Relaxed surfaces of CrNb4C4 (I4/m)

Miller indices refer to the conventional cell with roughly a = 6.9 Å, c = 4.4 Å. A slab's termination, or an adsorbate's site, needn't be the most stable one. Unless it was free, the lattice is the bulk crystal's, which may come from another functional.

A (001) slab (20 C, 5 Cr and 20 Nb atoms), relaxed in PBEsol:
45
Lattice="6.8191 0 0 0 6.8191 0 0 0 23.6419" pbc="T T F"
C 1.995 0.673 7.324
C 6.146 1.995 7.324
C 0.673 4.824 7.324
C 4.824 6.146 7.324
Cr 0 0 7.536
Nb 4.155 1.285 7.503
Nb 1.285 2.664 7.503
Nb 5.534 4.155 7.503
Nb 2.664 5.534 7.503
Nb 2.065 0.713 9.63
C 4.051 1.426 9.595
Nb 6.106 2.065 9.63
C 1.426 2.768 9.595
Cr 3.41 3.41 9.616
C 5.393 4.051 9.595
Nb 0.713 4.754 9.63
C 2.768 5.393 9.595
Nb 4.754 6.106 9.63
Cr 0 0 11.821
C 1.983 0.646 11.821
Nb 4.134 1.332 11.821
C 6.174 1.983 11.821
Nb 1.332 2.685 11.821
Nb 5.487 4.134 11.821
C 0.646 4.836 11.821
Nb 2.685 5.487 11.821
C 4.836 6.174 11.821
Nb 2.065 0.713 14.012
C 4.051 1.426 14.046
Nb 6.106 2.065 14.012
C 1.426 2.768 14.046
Cr 3.41 3.41 14.025
C 5.393 4.051 14.046
Nb 0.713 4.754 14.012
C 2.768 5.393 14.046
Nb 4.754 6.106 14.012
Cr 0 0 16.106
Nb 4.155 1.285 16.139
Nb 1.285 2.664 16.139
Nb 5.534 4.155 16.139
Nb 2.664 5.534 16.139
C 1.995 0.673 16.318
C 6.146 1.995 16.318
C 0.673 4.824 16.318
C 4.824 6.146 16.318

A (130) slab (20 C, 5 Cr and 20 Nb atoms), relaxed in PBEsol:
45
Lattice="4.4309 0 0 2.2155 10.7819 0 0 0 23.5693" pbc="T T F"
C 2.215 2.108 7.433
C 4.431 4.338 7.353
C 2.215 6.669 7.376
C 2.215 10.585 7.352
Nb 2.215 4.266 7.536
Nb 2.215 0.045 7.57
Nb 4.431 2.124 7.618
Nb 4.431 6.44 7.554
Cr 2.215 8.637 7.758
C 2.215 0.082 9.613
Cr 2.215 2.164 9.596
C 2.215 4.214 9.583
Nb 2.215 6.467 9.578
C 2.215 8.634 9.619
Nb 2.215 10.766 9.605
Nb 4.431 4.334 9.655
C 4.431 6.436 9.692
Nb 4.431 8.587 9.688
Nb 2.215 0.04 11.7
C 2.215 2.174 11.692
Nb 2.215 4.258 11.749
C 4.431 4.396 11.787
Cr 4.431 6.469 11.785
C 4.431 8.542 11.782
Nb 2.215 8.68 11.82
Nb 4.431 2.117 11.869
C 2.215 10.765 11.877
Nb 4.431 4.351 13.881
C 4.431 6.502 13.877
Nb 4.431 8.604 13.914
C 4.431 2.074 13.956
Nb 2.215 2.172 13.964
C 2.215 4.304 13.95
Nb 2.215 6.471 13.992
C 2.215 8.724 13.986
Cr 2.215 10.775 13.973
Cr 2.215 4.302 15.812
Nb 2.215 0.032 15.951
Nb 4.431 2.112 15.999
Nb 4.431 6.499 16.015
Nb 2.215 8.673 16.033
C 4.431 0.048 16.136
C 2.215 2.354 16.218
C 2.215 6.27 16.194
C 4.431 8.601 16.217

A (100) slab (24 C, 6 Cr and 24 Nb atoms), relaxed in PBEsol:
54
Lattice="4.4309 0 0 0 13.6382 0 0 0 25.0086" pbc="T T F"
Cr 0 0.246 7.695
C 0 2.054 7.901
C 0 8.969 7.975
Nb 2.215 2.096 8.218
Nb 2.215 9.012 8.201
C 2.215 4.063 8.741
C 2.215 10.904 8.739
Nb 0 4.003 8.936
Nb 0 10.857 8.881
C 0 12.993 9.32
C 0 6.092 9.392
Nb 2.215 12.887 9.416
Nb 2.215 5.991 9.531
Nb 0 8.079 10.019
Nb 0 1.364 10.1
C 2.215 1.466 10.149
C 2.215 8.235 10.105
Cr 2.215 3.416 10.832
Cr 2.215 10.259 10.809
C 2.215 12.217 11.393
C 2.215 5.376 11.471
Nb 0 12.329 11.486
Nb 0 5.476 11.584
Nb 2.215 0.737 12.079
Nb 2.215 7.569 12.088
C 0 0.648 12.221
C 0 7.459 12.238
C 2.215 2.762 12.788
C 2.215 9.589 12.77
Nb 0 2.672 12.93
Nb 0 9.478 12.921
Nb 2.215 11.572 13.425
Nb 2.215 4.719 13.522
C 0 11.672 13.538
C 0 4.831 13.615
Cr 0 6.788 14.2
Cr 0 13.632 14.177
C 0 1.943 14.86
Nb 2.215 2.045 14.909
C 0 8.813 14.904
Nb 2.215 8.969 14.99
Nb 0 11.057 15.478
Nb 0 4.16 15.592
C 2.215 10.956 15.616
C 2.215 4.055 15.689
Nb 2.215 6.191 16.128
Nb 2.215 13.045 16.073
C 0 6.143 16.269
C 0 12.984 16.267
Nb 0 1.314 16.791
Nb 0 8.035 16.808
C 2.215 8.078 17.034
C 2.215 1.356 17.108
Cr 2.215 3.163 17.313
